Relaxed structures: KInBr2

One point defect at a time was put into KInBr2: In-on-K antisite; Br interstitial. The perfect cell has 36 atoms. Its lattice was held, and the atoms relaxed.

A neutral In-on-K antisite in KInBr2 (P-3m1), 36-atom cell, relaxed in PBE (GPAW):
{"group": "R-3m", "cell": {"a": 13.924, "c": 24.293}, "sites": [["Br", "18h", 0.1106, 0.5553, 0.9175], ["Br", "18h", 0.111, 0.222, 0.9175], ["Br", "18h", 0.1111, 0.5555, 0.2509], ["In", "3a", 0, 0, 0], ["In", "3b", 0, 0, 0.5], ["In", "6c", 0, 0, 0.1656], ["In", "18g", 0, 0.3333, 0.5], ["K", "6c", 0, 0, 0.333], ["K", "18f", 0, 0.3328, 0]]}

A neutral Br interstitial in KInBr2 (P-3m1), 36-atom cell, spin-polarized, relaxed in PBE (GPAW):
{"group": "R3m", "cell": {"a": 13.924, "c": 24.293}, "sites": [["Br", "3a", 0, 0, 0.1453], ["Br", "3a", 0, 0, 0.4563], ["Br", "3a", 0, 0, 0.8062], ["Br", "3a", 0, 0, 0.9822], ["Br", "9b", 0.1945, 0.389, 0.6264], ["Br", "9b", 0.2105, 0.1052, 0.6363], ["Br", "9b", 0.2202, 0.4404, 0.9725], ["Br", "18c", 0.0007, 0.3315, 0.4713], ["In", "9b", 0.1027, 0.2054, 0.5514], ["In", "9b", 0.1064, 0.2127, 0.8943], ["In", "9b", 0.1091, 0.5546, 0.8884], ["K", "9b", 0.1051, 0.5526, 0.0516], ["K", "9b", 0.1079, 0.2158, 0.7264], ["K", "9b", 0.1094, 0.5547, 0.7237]]}
